Hf4Ni (I4/mmm)

This crystal was modelled from Ta4Pd (Fmmm; itself a constructed crystal) by replacing Ta by Hf, then replacing Pd by Ni.

Method
r2SCAN: meta-GGA DFT (VASP), gave the structure
PBEsol: plane-wave DFT (VASP), relaxed for itself
PET-OMat-S: machine-learned potential, relaxed for itself

Computing times, on virtual CPUs of a shared Intel Xeon server
Method | k-points | One run
r2SCAN (VASP) | 12×12×12 | not given
PBEsol (VASP) | 12×12×12 | not given
OFR2 (VASP) | 12×12×12 | not given
PET-OMat-S | n/a | under 1 s on 1 CPU
PBEsol+DMFT (w2dynamics) | 12×12×12 | 6.9 min on 8 CPUs
One run is the wall time to compute the 5-atom cell from scratch, at fixed geometry with those k-points, plus any analysis of its bands, orbitals and charges, which differs between methods. DMFT's k-points and times are for primitive cells, which can have fewer atoms, and one run covers its bands and all the iterations of its loop.

The properties listed below are for a state with no moment on Ni. The density of states is a broadened average over interpolated bands, and can be 20% or more from the value at the Fermi level itself. The k-mesh alone can make changes of about 3% in the density of states, so its trend here is hardly resolved.

Structure
{"space_group": "I4/mmm (No. 139)", "abc_angstrom": [3.155, 3.155, 19.661], "angles": [90, 90, 90], "sites": [["Ni", "2a", 0, 0, 0], ["Hf", "4e", 0, 0, 0.1907], ["Hf", "4e", 0, 0, 0.4182]]}

Properties
Method | Formation energy (eV/atom) | Volume per atom (Å³) | Bulk modulus (GPa) | Density of states within 0.4 eV of E_F (states/eV per atom)
r2SCAN | −0.150 | 19.57 | n/a | 0.96
PBEsol | −0.172 | 18.95 | n/a | 1.02
PET-OMat-S | −0.158 | 19.71 | 106 | n/a

It has no band gap in r2SCAN, and the states at the Fermi level are mainly Hf d and Hf p. Dynamical mean-field theory (PBEsol+DMFT in w2dynamics; U = 8.5 eV and J = 0.93 eV on Ni d) describes the paramagnet at 600 K. Such results depend on U and J. The paramagnet is a Fermi liquid. It has a mass enhancement of 1.1 and no large unscreened d moment.

Stability
At 0 K, PET-OMat-S finds no imaginary vibration in a supercell of 80 atoms.